Relaxed structures: Sr0.5Pb0.5HfO3/KTa0.75Nb0.25O3 on NdScO3(001)

Each layer is strained to the substrate's lattice, and an alloy is one ordered cell. In a superlattice, the layers' middles were held while the interfaces relaxed.

Bulk Sr0.5Pb0.5HfO3, strained in its (001) plane, started from a⁻a⁻c⁻ tilts (Sr0.5Pb0.5HfO3), relaxed in r2SCAN:
{"group": "P2/c", "cell": {"a": 5.683, "b": 5.683, "c": 8.37, "beta": 90.26}, "sites": [["Hf", "2a", 0, 0, 0], ["Hf", "2b", 0.5, 0.5, 0], ["O", "2e", 0, 0.0294, 0.25], ["O", "2f", 0.5, 0.4655, 0.25], ["O", "4g", 0.1935, 0.3068, 0.5118], ["O", "4g", 0.3017, 0.1984, 0.9864], ["Pb", "2f", 0.5, 0.0125, 0.25], ["Sr", "2e", 0, 0.4965, 0.25]]}

A superlattice of the two layers (13 Hf, 11 K, 3 Nb, 72 O, 6 Pb, 7 Sr and 8 Ta atoms), relaxed in r2SCAN:
120
Lattice="5.683 0 0 0 5.683 0 0 0.0004 48.9844" pbc="T T T"
O 0.041 0.01 1.964
K 2.87 0.01 2.003
O 2.781 2.837 2.04
K 0.027 2.851 1.995
Ta 0.111 0.005 3.997
O 1.39 1.415 4.004
O 4.246 1.423 3.973
Nb 2.956 2.846 3.974
O 1.393 4.279 3.999
O 4.246 4.266 3.969
K 2.868 0.002 5.98
O 5.664 0.001 5.974
K 0.029 2.844 5.98
O 2.836 2.844 5.985
Ta 0 0 7.964
O 1.421 1.421 7.964
O 4.262 1.421 7.964
Ta 2.841 2.842 7.964
O 1.421 4.262 7.964
O 4.262 4.262 7.964
O 0 0 9.955
K 2.842 0 9.959
K 0 2.842 9.959
O 2.841 2.842 9.955
Ta 0 0 11.946
O 1.419 1.419 11.946
O 4.264 1.419 11.946
Nb 2.841 2.842 11.946
O 1.419 4.264 11.946
O 4.264 4.264 11.946
O 0 0 13.938
K 2.841 0 13.933
K 0 2.842 13.933
O 2.842 2.842 13.938
Ta 0.007 0.075 15.926
O 1.414 1.405 15.92
O 4.265 1.405 15.935
Ta 2.845 2.916 15.927
O 1.421 4.246 15.922
O 4.256 4.245 15.937
K 2.84 0.048 17.897
O 2.81 2.82 17.916
K 0.003 2.885 17.912
O 0.022 5.666 17.917
Ta 5.677 0.098 19.918
O 4.256 1.396 19.884
Nb 2.852 2.952 19.919
O 4.234 4.276 19.88
O 1.442 1.368 19.988
O 1.434 4.264 19.968
Sr 2.848 0.107 21.943
O 2.938 2.808 21.851
K 0.006 2.893 21.933
O 5.551 5.644 21.857
O 1.732 4.548 23.813
O 1.218 1.631 23.866
O 4.002 1.139 24.049
Hf 2.837 2.837 24.003
Hf 0.033 5.674 24.002
O 4.498 4.031 24.224
Pb 0.033 2.771 26.03
Sr 2.87 5.584 26.042
O 0.264 0.044 26.068
O 2.571 2.867 26.067
O 4.521 4.005 27.9
O 3.975 1.131 27.972
Hf 5.68 0.001 28.156
Hf 2.852 2.847 28.156
O 1.711 4.546 28.318
O 1.187 1.659 28.422
Sr 2.815 0.127 30.231
O 3.158 2.825 30.236
Pb 5.67 2.938 30.219
O 5.382 5.596 30.236
O 1.184 1.659 32.029
O 1.701 4.541 32.136
Hf 0 0 32.318
Hf 2.841 2.842 32.318
O 3.981 1.142 32.5
O 4.499 4.024 32.607
O 0.308 0.09 34.401
Pb 0.015 2.745 34.401
O 2.522 2.856 34.401
Sr 2.868 5.557 34.401
O 4.499 4.024 36.196
O 3.981 1.142 36.303
Hf 0 0 36.485
Hf 2.841 2.842 36.485
O 1.701 4.541 36.666
O 1.184 1.659 36.773
Sr 2.815 0.127 38.568
O 3.161 2.828 38.568
Pb 5.668 2.939 38.568
O 5.375 5.593 38.568
O 1.178 1.663 40.38
O 1.699 4.544 40.481
Hf 2.847 2.844 40.644
Hf 5.676 5.681 40.644
O 3.974 1.138 40.819
O 4.496 4.027 40.926
O 0.269 0.094 42.739
Pb 0.042 2.728 42.746
O 2.549 2.851 42.731
Sr 2.865 5.561 42.729
O 4.54 3.98 44.631
O 3.952 1.102 44.698
Hf 2.831 2.824 44.814
Hf 0.017 5.671 44.818
O 1.117 1.718 45.018
O 1.742 4.577 44.952
Sr 2.852 0.023 46.938
O 3.053 2.845 46.877
Pb 5.614 2.868 46.899
O 5.513 5.65 46.917
O 1.46 1.326 48.763
O 1.356 4.272 48.789
O 4.359 1.458 48.929
O 4.224 4.377 48.948
Ta 5.67 0.009 48.979
Hf 2.838 2.852 48.965
